Relaxed structures from a DFT study of a recoiling As atom in GaAs (F-43m); bonded to 4 Ga, 144-atom cell at 0 K, 33° from pointing at a bonded neighbour, on a line that passes 0.6 Å from the As atom 4.0 Å ahead

They can include metastable forms, forms that only their symmetry keeps from distorting, and reference structures, such as a clean host or a free molecule. Many lattices were held, and may come from another functional. Learned potentials proposed many of the starting structures, and made any amorphous part.

A supercell after a recoil (72 As and 72 Ga atoms), relaxed in r2SCAN:
144
Lattice="11.3395 -8.5046 -8.5046 11.3395 -8.5046 8.5046 -11.3395 -8.5046 8.5046" pbc="T T T"
Ga 8.483 -8.622 -5.749
Ga 15.282 -12.588 -4.413
As 12.725 -10.08 -4.313
As 7.06 -10.023 -4.325
Ga 8.482 -11.443 -2.91
Ga 5.637 -8.612 -2.912
Ga 11.325 -8.604 -2.911
As 14.141 -11.262 -2.638
As 7.06 -12.862 -1.501
As 12.649 -12.901 -1.545
As 4.222 -10.045 -1.513
As 9.903 -10.027 -1.501
As 7.044 -7.198 -1.489
As 4.232 -4.336 -1.495
Ga 2.816 -14.294 -0.077
Ga 8.478 -14.268 -0.074
Ga 14.104 -14.317 -0.131
Ga 5.644 -11.452 -0.08
Ga 11.349 -11.414 -0.074
Ga 2.806 -8.602 -0.124
Ga 8.467 -8.626 -0.087
Ga 5.64 -5.759 -0.071
Ga 2.808 -2.938 -0.053
As 12.938 -9.962 1.113
As 7.058 -15.691 1.341
As 12.696 -15.692 1.334
As 18.397 -15.721 1.32
As -1.429 -12.858 1.328
As 4.227 -12.879 1.339
As 15.503 -12.895 1.333
As 9.909 -12.837 1.326
As 1.402 -10.025 1.317
As 7.036 -10.02 1.345
As -1.441 -7.174 1.328
As 4.188 -7.183 1.3
As 1.395 -4.406 1.325
As -1.421 -1.52 1.347
As 1.408 -15.717 1.364
Ga 11.432 -8.63 2.623
Ga 14.151 -17.109 2.726
Ga 2.802 -11.454 2.738
Ga 8.475 -11.433 2.736
Ga 14.122 -11.384 2.711
Ga -0.068 -8.653 2.724
Ga -2.87 -5.767 2.741
Ga -0.016 -3.004 2.725
Ga 2.856 -17.131 2.782
Ga -0.022 -14.288 2.754
Ga 5.641 -14.298 2.771
Ga 11.304 -14.259 2.753
Ga 16.993 -14.307 2.751
Ga -2.865 -11.476 2.764
Ga 5.544 -8.599 2.765
Ga 2.797 -5.843 2.847
Ga 8.399 -17.087 2.854
As 12.742 -12.833 4.14
As 9.96 -10.014 4.093
As 7.206 -7.251 4.062
As 12.745 -18.523 4.153
As -1.443 -15.706 4.165
As 4.231 -15.711 4.223
As 9.899 -15.669 4.175
As 15.559 -15.699 4.161
As -4.292 -12.878 4.169
As 7.06 -12.854 4.157
As 1.366 -12.842 4.152
As 4.174 -10.056 4.206
As -1.477 -10.045 4.167
As 1.325 -7.302 4.177
As -4.278 -7.18 4.169
As -1.461 -4.363 4.164
As 6.931 -18.399 4.357
Ga 4.592 -6.699 4.72
As 6.382 -4.921 4.898
Ga 2.789 -14.252 5.544
Ga -0.077 -5.845 5.527
Ga 14.154 -19.961 5.566
Ga 8.558 -19.777 5.578
Ga 11.361 -17.061 5.561
Ga -2.875 -14.31 5.593
Ga 8.457 -14.273 5.577
Ga 14.168 -14.239 5.57
Ga -0.09 -11.493 5.585
Ga 5.635 -11.46 5.582
Ga -5.7 -11.435 5.587
Ga 11.316 -11.439 5.568
Ga -2.88 -8.612 5.587
Ga 8.555 -8.637 5.593
Ga -5.699 -5.766 5.583
Ga 2.671 -8.739 5.688
Ga 5.326 -17.111 5.984
As 12.741 -21.38 6.996
As 9.983 -18.448 7.02
As 1.479 -15.741 6.963
As 7.043 -15.662 7.027
As 12.751 -15.655 6.978
As -1.456 -12.916 7.012
As 4.228 -12.873 7.005
As 9.882 -12.851 6.981
As -4.277 -10.03 7.005
As 7.081 -10.032 6.978
As 12.741 -10.038 7.003
As -7.112 -7.188 6.988
As -1.467 -7.203 7.018
As 7.241 -21.235 7.073
As 1.265 -10.128 7.079
As 4.133 -7.31 7.062
Ga 3.27 -17.195 7.964
Ga 11.34 -19.944 8.408
Ga 8.502 -17.06 8.39
Ga 0.04 -14.328 8.383
Ga 11.304 -14.257 8.388
Ga -2.863 -11.459 8.428
Ga 2.805 -11.477 8.428
Ga 8.498 -11.428 8.419
Ga 5.643 -8.653 8.415
Ga -5.699 -8.594 8.411
Ga 11.345 -8.622 8.435
Ga 8.536 -22.845 8.456
Ga 5.674 -14.239 8.467
Ga -0.096 -8.629 8.472
Ga 5.839 -20.133 8.69
As -1.391 -15.72 9.781
As 4.234 -15.715 9.775
As 1.39 -12.884 9.838
As -7.085 -10.009 9.832
As 4.226 -10.049 9.84
As 7.089 -18.462 9.866
As -4.293 -12.829 9.859
As 7.078 -12.815 9.854
As -1.518 -10.025 9.91
Ga 2.82 -14.313 11.221
Ga -2.765 -14.233 11.175
Ga -0.016 -11.437 11.248
Ga 5.613 -17.063 11.266
Ga 5.64 -11.439 11.275
Ga -5.67 -11.383 11.354
As 1.402 -15.712 12.646
As 4.229 -18.528 12.661
As 4.224 -12.882 12.653
As -1.432 -12.818 12.683
Ga 2.809 -17.117 14.087
Ga -0.008 -14.268 14.059
As -1.396 -15.703 15.501
